Relaxed structures from a DFT study of interstitial Cr at the perfect screw dislocation in Si (Fd-3m)

They can include metastable forms and reference structures, such as a clean host or a free molecule. Learned potentials proposed many of the starting structures, and made any amorphous part.

The defect in the dipole's cell (CrSi576, net moment 4 μB), relaxed in r2SCAN:
577
Lattice="20.3435 -18.8596 1.9249 19.8426 18.8596 -1.9245 0 0 15.3992" pbc="T T T"
Si 28.892 9.811 -0.959
Si 13.283 8.969 -0.692
Si 26.66 9.065 -0.74
Si 13.279 6.612 -0.627
Si 15.503 9.774 -0.552
Si 24.411 13.012 -0.577
Si 17.762 5.878 -0.462
Si 24.441 5.925 -0.538
Si 19.98 6.685 -0.453
Si 19.972 9.042 -0.494
Si 22.194 9.847 -0.537
Si 15.503 12.131 -0.518
Si 22.188 12.206 -0.484
Si 17.721 12.935 -0.443
Si 17.79 3.523 -0.323
Si 17.7 15.291 -0.311
Si 19.911 16.106 -0.29
Si 13.569 -0.454 0.047
Si 26.729 -0.387 0.04
Si 15.734 0.363 -0.032
Si 39.057 0.387 0.008
Si 19.847 18.458 -0.044
Si 5.595 0.442 0.081
Si 24.652 -3.509 0.401
Si 13.504 -2.812 0.358
Si 5.486 2.786 0.358
Si 34.535 3.482 0.395
Si 32.316 2.676 0.534
Si 11.319 -3.703 0.643
Si 26.878 -2.712 0.552
Si 28.843 0.506 0.566
Si 7.718 3.509 0.608
Si 11.307 -6.022 0.717
Si 7.711 5.884 0.703
Si 29.15 -6.667 0.843
Si 30.015 6.664 0.843
Si 30.021 9.024 0.918
Si 9.055 -6.689 1.042
Si 9.926 6.652 1.05
Si 9.927 9.016 0.972
Si 31.37 -5.91 1.19
Si 27.746 3.655 1.23
Si 27.766 5.983 1.158
Si 12.164 9.756 1.194
Si 25.545 9.851 1.229
Si 31.364 -3.54 1.277
Si 12.204 2.678 1.349
Si 14.41 5.844 1.343
Si 25.545 12.216 1.296
Si 6.763 -2.664 1.378
Si 16.631 6.646 1.438
Si 23.323 6.708 1.398
Si 16.626 9.003 1.389
Si 23.318 9.066 1.369
Si 18.846 9.808 1.431
Si 14.383 12.911 1.398
Si 4.543 -3.485 1.5
Si 33.59 -2.798 1.538
Si 25.559 2.79 1.525
Si 14.425 3.486 1.49
Si 21.103 5.905 1.477
Si 18.838 12.163 1.476
Si 21.056 12.97 1.465
Si 10.286 -0.55 1.603
Si 18.913 2.736 1.634
Si 21.124 3.548 1.608
Si 21.027 15.324 1.606
Si 25.504 0.436 1.84
Si 33.524 -0.453 1.861
Si 16.782 -0.432 1.949
Si 23.34 -0.384 1.917
Si 2.195 0.417 1.907
Si 12.405 0.354 1.882
Si 18.989 0.385 1.895
Si 35.733 0.361 1.933
Si 6.675 -0.339 2.028
Si 19.157 -16.121 2.18
Si 21.368 -15.305 2.201
Si 21.28 -3.54 2.208
Si 16.832 -2.785 2.183
Si 21.348 -12.95 2.332
Si 19.09 -6.699 2.337
Si 21.308 -5.894 2.348
Si 14.619 -3.59 2.288
Si 23.491 -2.726 2.256
Si 35.663 2.707 2.269
Si 4.361 3.575 2.284
Si 16.887 -12.215 2.373
Si 23.566 -12.148 2.408
Si 16.878 -9.859 2.423
Si 23.567 -9.79 2.44
Si 19.099 -9.055 2.38
Si 14.632 -5.945 2.419
Si 14.665 -13.018 2.466
Si 25.793 -6.628 2.517
Si 10.155 -2.774 2.51
Si 12.413 -9.094 2.621
Si 25.787 -8.984 2.579
Si 12.417 -6.744 2.629
Si 28.045 -3.496 2.594
Si 31.154 3.496 2.57
Si 28.03 -5.864 2.708
Si 8.813 2.867 2.655
Si 31.151 5.858 2.701
Si 8.71 0.561 2.931
Si 28.893 9.829 2.897
Si 7.935 -5.867 3.033
Si 28.743 0.604 3.002
Si 11.059 5.848 3.043
Si 32.514 -6.754 3.112
Si 28.899 2.915 3.107
Si 26.656 6.724 3.136
Si 26.66 9.079 3.131
Si 7.947 -3.498 3.153
Si 30.255 -2.768 3.213
Si 11.062 3.482 3.182
Si 13.286 6.629 3.229
Si 13.281 8.989 3.165
Si 24.436 5.935 3.32
Si 15.505 9.779 3.3
Si 22.192 9.84 3.309
Si 15.5 12.136 3.334
Si 24.409 13 3.262
Si 24.444 3.58 3.447
Si 17.756 5.869 3.385
Si 19.976 6.678 3.393
Si 19.97 9.034 3.353
Si 22.187 12.197 3.362
Si 17.718 12.94 3.41
Si 34.714 -3.592 3.454
Si 3.394 -2.717 3.483
Si 15.564 2.699 3.473
Si 17.78 3.513 3.522
Si 17.694 15.296 3.545
Si 36.927 -2.785 3.557
Si 22.236 2.77 3.556
Si 19.905 16.108 3.567
Si 3.239 -0.377 3.822
Si 36.893 -0.432 3.803
Si 26.714 -0.341 3.762
Si 15.608 0.356 3.826
Si 22.276 0.42 3.82
Si 39.094 0.385 3.846
Si 19.836 18.458 3.84
Si 13.383 -0.459 3.929
Si 20.092 -0.403 3.851
Si 5.405 0.436 3.9
Si 32.506 0.364 3.876
Si 22.494 -16.093 4.101
Si 18.036 -15.342 4.141
Si 17.95 -3.57 4.124
Si 20.16 -2.754 4.102
Si 24.634 -3.49 4.245
Si 13.491 -2.803 4.207
Si 30.395 -0.558 4.159
Si 5.472 2.795 4.21
Si 18.01 -12.986 4.277
Si 24.688 -12.931 4.335
Si 20.23 -12.179 4.268
Si 20.222 -9.822 4.308
Si 15.756 -6.726 4.331
Si 22.437 -6.659 4.299
Si 17.973 -5.924 4.256
Si 34.525 3.491 4.253
Si 13.541 -12.238 4.436
Si 15.759 -9.082 4.364
Si 22.444 -9.018 4.35
Si 24.659 -5.852 4.396
Si 26.852 -2.67 4.369
Si 32.303 2.688 4.396
Si 26.911 -12.151 4.506
Si 13.54 -9.886 4.501
Si 26.912 -9.796 4.52
Si 11.259 -3.526 4.457
Si 7.658 3.684 4.494
Si 11.267 -5.901 4.553
Si 7.67 6.002 4.569
Si 29.149 -6.688 4.696
Si 30.016 6.664 4.689
Si 29.141 -9.046 4.767
Si 9.931 9.022 4.822
Si 30.02 9.024 4.764
Si 9.051 -6.668 4.9
Si 9.923 6.665 4.895
Si 31.401 -6.022 5.017
Si 27.785 5.933 5.027
Si 31.41 -3.7 5.086
Si 27.781 3.58 5.112
Si 12.162 9.768 5.064
Si 25.531 9.875 5.081
Si 6.773 -2.696 5.199
Si 12.215 2.648 5.227
Si 14.41 5.832 5.195
Si 23.311 6.715 5.249
Si 16.627 8.999 5.239
Si 23.312 9.071 5.22
Si 25.531 12.228 5.151
Si 4.551 -3.503 5.337
Si 14.434 3.469 5.346
Si 21.095 5.91 5.328
Si 16.633 6.64 5.289
Si 18.85 9.805 5.28
Si 18.844 12.163 5.323
Si 14.382 12.913 5.254
Si 21.064 12.972 5.312
Si 33.595 -2.811 5.382
Si 25.567 2.799 5.373
Si 8.691 0.532 5.452
Si 18.904 2.738 5.482
Si 21.113 3.555 5.459
Si 21.04 15.329 5.452
Si 33.659 -0.453 5.711
Si 6.572 -0.372 5.733
Si 18.967 0.386 5.729
Si 25.617 0.451 5.669
Si 16.779 -0.434 5.757
Si 23.415 -0.371 5.761
Si 2.199 0.414 5.811
Si 35.827 0.36 5.777
Si 12.304 0.323 5.877
Si 19.168 -16.124 6.028
Si 21.379 -15.314 6.049
Si 16.826 -2.784 6.026
Si 14.616 -3.593 6.134
Si 21.283 -3.532 6.061
Si 23.495 -2.714 6.111
Si 35.676 2.701 6.11
Si 4.358 3.573 6.141
Si 21.355 -12.958 6.181
Si 16.885 -12.211 6.226
Si 19.1 -9.05 6.233
Si 19.092 -6.695 6.191
Si 21.311 -5.888 6.201
Si 14.664 -13.012 6.325
Si 23.573 -12.155 6.258
Si 16.879 -9.854 6.276
Si 23.566 -9.799 6.289
Si 14.633 -5.947 6.26
Si 12.409 -9.085 6.444
Si 25.792 -9.018 6.422
Si 12.409 -6.729 6.431
Si 25.785 -6.656 6.358
Si 28.004 -3.507 6.407
Si 8.822 2.754 6.361
Si 31.124 3.487 6.429
Si 28.009 -5.873 6.547
Si 10.165 -2.883 6.504
Si 30.366 -0.588 6.644
Si 31.136 5.855 6.551
Si 28.891 9.82 6.745
Si 10.269 -0.577 6.78
Si 7.919 -5.862 6.893
Si 30.251 -2.893 6.926
Si 11.043 5.846 6.886
Si 32.507 -6.741 6.998
Si 7.917 -3.497 7.032
Si 28.895 2.8 7.017
Si 11.03 3.478 7.005
Si 26.643 6.749 6.959
Si 13.284 8.968 7.012
Si 26.653 9.091 6.968
Si 13.28 6.612 7.075
Si 15.504 9.773 7.148
Si 24.414 13.008 7.125
Si 17.764 5.877 7.24
Si 24.432 5.941 7.165
Si 19.982 6.685 7.249
Si 19.974 9.041 7.207
Si 22.195 9.848 7.163
Si 15.503 12.131 7.182
Si 22.189 12.205 7.216
Si 34.706 -3.592 7.308
Si 3.415 -2.72 7.326
Si 15.582 2.706 7.334
Si 24.44 3.588 7.289
Si 17.721 12.934 7.257
Si 36.916 -2.784 7.415
Si 22.232 2.772 7.401
Si 17.792 3.523 7.38
Si 17.699 15.29 7.39
Si 19.911 16.105 7.41
Si 32.386 0.314 7.585
Si 22.271 0.42 7.643
Si 13.573 -0.452 7.75
Si 3.374 -0.377 7.683
Si 20.071 -0.401 7.69
Si 26.629 -0.376 7.674
Si 36.865 -0.435 7.694
Si 15.738 0.365 7.673
Si 39.056 0.385 7.715
Si 19.847 18.457 7.66
Si 5.598 0.441 7.782
Si 28.734 0.575 7.825
Si 22.489 -16.092 7.964
Si 18.042 -15.339 7.986
Si 17.943 -3.564 7.973
Si 20.154 -2.752 7.951
Si 18.014 -12.985 8.124
Si 20.232 -12.18 8.113
Si 22.436 -6.664 8.148
Si 17.967 -5.92 8.106
Si 24.636 -3.506 8.09
Si 13.506 -2.811 8.059
Si 5.487 2.786 8.059
Si 34.52 3.468 8.088
Si 24.689 -12.931 8.195
Si 20.223 -9.824 8.156
Si 15.753 -9.081 8.215
Si 22.443 -9.021 8.198
Si 15.747 -6.724 8.183
Si 24.658 -5.865 8.241
Si 26.852 -2.696 8.23
Si 32.3 2.644 8.207
Si 13.526 -12.227 8.287
Si 13.525 -9.863 8.348
Si 11.321 -3.7 8.344
Si 7.718 3.509 8.308
Si 26.905 -12.132 8.405
Si 26.908 -9.782 8.396
Si 11.309 -6.019 8.418
Si 7.711 5.884 8.403
Si 29.143 -6.677 8.538
Si 30.017 6.672 8.543
Si 29.143 -9.039 8.617
Si 30.023 9.031 8.619
Si 9.056 -6.682 8.744
Si 9.926 6.653 8.75
Si 9.926 9.017 8.671
Si 31.365 -5.925 8.873
Si 27.753 3.696 8.92
Si 27.764 6.013 8.859
Si 12.161 9.765 8.894
Si 25.546 9.854 8.944
Si 31.354 -3.562 8.95
Si 12.204 2.679 9.05
Si 14.409 5.846 9.046
Si 25.545 12.218 9.004
Si 6.764 -2.665 9.078
Si 16.632 6.647 9.139
Si 23.321 6.716 9.103
Si 16.626 9.004 9.09
Si 23.317 9.072 9.073
Si 18.846 9.808 9.132
Si 14.379 12.914 9.096
Si 4.546 -3.488 9.201
Si 33.574 -2.806 9.233
Si 25.567 2.819 9.213
Si 14.425 3.487 9.192
Si 21.103 5.907 9.183
Si 18.838 12.163 9.176
Si 21.056 12.969 9.165
Si 10.287 -0.549 9.303
Si 18.916 2.737 9.339
Si 21.127 3.55 9.316
Si 21.028 15.323 9.306
Si 33.452 -0.464 9.543
Si 25.498 0.467 9.519
Si 23.342 -0.377 9.616
Si 2.195 0.416 9.609
Si 12.406 0.355 9.583
Si 18.99 0.387 9.612
Si 35.682 0.352 9.621
Si 16.784 -0.43 9.659
Si 6.677 -0.339 9.728
Si 19.155 -16.123 9.883
Si 21.367 -15.307 9.903
Si 21.283 -3.537 9.909
Si 16.834 -2.784 9.887
Si 21.346 -12.952 10.033
Si 19.09 -6.7 10.038
Si 21.309 -5.892 10.049
Si 14.621 -3.588 9.99
Si 23.495 -2.72 9.955
Si 35.647 2.697 9.966
Si 4.361 3.575 9.985
Si 16.881 -12.221 10.072
Si 23.565 -12.15 10.108
Si 16.876 -9.862 10.123
Si 23.564 -9.793 10.14
Si 19.098 -9.057 10.081
Si 14.633 -5.943 10.12
Si 14.657 -13.027 10.162
Si 25.787 -6.637 10.211
Si 10.155 -2.773 10.211
Si 31.157 3.475 10.248
Si 12.415 -9.089 10.322
Si 25.783 -8.989 10.277
Si 12.418 -6.741 10.329
Si 28.023 -3.511 10.264
Si 28.824 0.544 10.285
Si 28.02 -5.874 10.401
Si 8.813 2.868 10.355
Si 31.153 5.841 10.39
Si 8.711 0.562 10.632
Si 28.896 9.827 10.6
Si 7.936 -5.866 10.736
Si 28.914 2.832 10.736
Si 11.059 5.851 10.743
Si 32.506 -6.742 10.813
Si 26.667 9.069 10.845
Si 7.947 -3.497 10.855
Si 30.228 -2.795 10.858
Si 11.061 3.484 10.882
Si 13.284 6.636 10.93
Si 26.669 6.707 10.854
Si 13.278 8.998 10.866
Si 24.44 5.941 11.023
Si 15.504 9.783 10.999
Si 22.191 9.841 11.013
Si 15.497 12.139 11.032
Si 24.408 13.001 10.966
Si 24.456 3.589 11.142
Si 17.756 5.871 11.087
Si 19.975 6.68 11.096
Si 19.97 9.036 11.055
Si 22.186 12.198 11.064
Si 17.716 12.942 11.108
Si 34.708 -3.589 11.151
Si 3.395 -2.718 11.183
Si 15.564 2.699 11.174
Si 17.779 3.514 11.225
Si 17.691 15.298 11.242
Si 36.921 -2.784 11.254
Si 26.814 -0.359 11.338
Si 22.25 2.77 11.261
Si 19.903 16.109 11.264
Si 3.242 -0.377 11.522
Si 36.866 -0.43 11.492
Si 15.605 0.356 11.531
Si 22.312 0.419 11.536
Si 39.075 0.385 11.539
Si 19.831 18.459 11.531
Si 13.38 -0.459 11.631
Si 20.116 -0.401 11.564
Si 32.42 0.322 11.585
Si 5.407 0.437 11.599
Si 30.272 -0.585 11.662
Si 22.494 -16.093 11.801
Si 18.024 -15.348 11.84
Si 17.955 -3.569 11.826
Si 20.168 -2.753 11.805
Si 24.65 -3.489 11.939
Si 13.491 -2.804 11.908
Si 5.473 2.796 11.91
Si 18.004 -12.991 11.976
Si 24.689 -12.93 12.035
Si 20.225 -12.181 11.967
Si 20.221 -9.823 12.008
Si 22.444 -9.017 12.05
Si 15.757 -6.727 12.032
Si 22.442 -6.657 11.998
Si 17.975 -5.924 11.957
Si 34.506 3.474 11.952
Si 13.539 -12.245 12.133
Si 15.758 -9.084 12.064
Si 24.667 -5.852 12.094
Si 26.874 -2.668 12.061
Si 32.282 2.658 12.089
Si 26.911 -12.149 12.206
Si 13.539 -9.891 12.199
Si 26.913 -9.793 12.219
Si 11.259 -3.527 12.158
Si 7.658 3.686 12.194
Si 11.267 -5.902 12.254
Si 7.671 6.005 12.269
Si 29.15 -6.681 12.393
Si 30.028 6.643 12.386
Si 29.142 -9.04 12.466
Si 9.93 9.028 12.522
Si 30.021 9.009 12.463
Si 9.052 -6.669 12.602
Si 9.923 6.669 12.595
Si 31.395 -5.993 12.718
Si 27.82 5.861 12.726
Si 31.396 -3.663 12.771
Si 27.834 3.465 12.813
Si 12.159 9.782 12.764
Si 25.533 9.87 12.785
Si 6.772 -2.695 12.899
Si 12.213 2.649 12.926
Si 14.408 5.833 12.892
Si 16.625 9.002 12.938
Si 23.313 9.069 12.922
Si 25.532 12.225 12.853
Si 4.551 -3.502 13.039
Si 14.432 3.47 13.044
Si 21.097 5.909 13.029
Si 16.63 6.642 12.988
Si 23.315 6.712 12.953
Si 18.848 9.808 12.98
Si 18.842 12.165 13.022
Si 14.381 12.916 12.955
Si 21.062 12.974 13.012
Si 33.591 -2.808 13.082
Si 25.585 2.796 13.065
Si 8.69 0.532 13.152
Si 18.908 2.737 13.182
Si 21.119 3.554 13.159
Si 21.038 15.331 13.151
Cr 28.511 0.33 13.293
Si 25.737 0.455 13.342
Si 33.625 -0.453 13.413
Si 6.571 -0.371 13.433
Si 18.973 0.386 13.429
Si 16.782 -0.435 13.456
Si 23.499 -0.388 13.46
Si 2.195 0.416 13.506
Si 35.801 0.359 13.47
Si 12.3 0.323 13.576
Si 19.162 -16.124 13.725
Si 21.375 -15.314 13.747
Si 16.826 -2.785 13.725
Si 14.616 -3.595 13.834
Si 21.296 -3.53 13.762
Si 23.519 -2.728 13.814
Si 35.67 2.701 13.807
Si 4.357 3.575 13.84
Si 21.354 -12.957 13.88
Si 16.878 -12.218 13.925
Si 19.099 -9.052 13.933
Si 19.095 -6.695 13.891
Si 21.316 -5.887 13.901
Si 14.656 -13.025 14.023
Si 23.574 -12.153 13.957
Si 16.876 -9.859 13.975
Si 23.569 -9.796 13.989
Si 14.632 -5.95 13.96
Si 12.408 -9.093 14.143
Si 25.797 -9.012 14.121
Si 12.409 -6.735 14.131
Si 25.795 -6.648 14.059
Si 28.027 -3.489 14.112
Si 8.822 2.755 14.061
Si 31.13 3.462 14.133
Si 28.021 -5.86 14.247
Si 10.164 -2.883 14.204
Si 31.136 5.836 14.256
Si 10.266 -0.578 14.481
Si 7.918 -5.863 14.593
Si 30.275 -2.857 14.644
Si 11.042 5.846 14.585
Si 26.66 6.711 14.647
Si 32.501 -6.721 14.7
Si 7.916 -3.497 14.733
Si 30.418 -0.538 14.656
Si 11.03 3.479 14.704
Si 28.947 2.68 14.787
Si 34.706 -3.589 15.006
Si 3.413 -2.717 15.025
Si 15.58 2.705 15.03
Si 24.451 3.57 14.99
Si 36.917 -2.782 15.113
Si 22.24 2.766 15.096
Si 22.307 0.413 15.328
Si 32.454 0.355 15.348
Si 3.37 -0.374 15.38
Si 20.093 -0.404 15.377
Si 36.866 -0.432 15.38
Si 20.158 -2.754 15.648
Si 22.488 -16.09 15.661
Si 18.038 -15.34 15.684
Si 17.945 -3.565 15.671
Si 18.012 -12.986 15.823
Si 20.231 -12.18 15.812
Si 22.44 -6.663 15.849
Si 17.967 -5.922 15.805
Si 24.69 -12.929 15.894
Si 20.224 -9.824 15.855
Si 15.751 -9.084 15.914
Si 22.445 -9.02 15.898
Si 15.747 -6.726 15.882
Si 24.664 -5.866 15.943
Si 13.525 -12.237 15.988
Si 13.523 -9.871 16.048
Si 26.906 -12.128 16.104
Si 26.911 -9.777 16.097
Si 29.146 -9.032 16.319
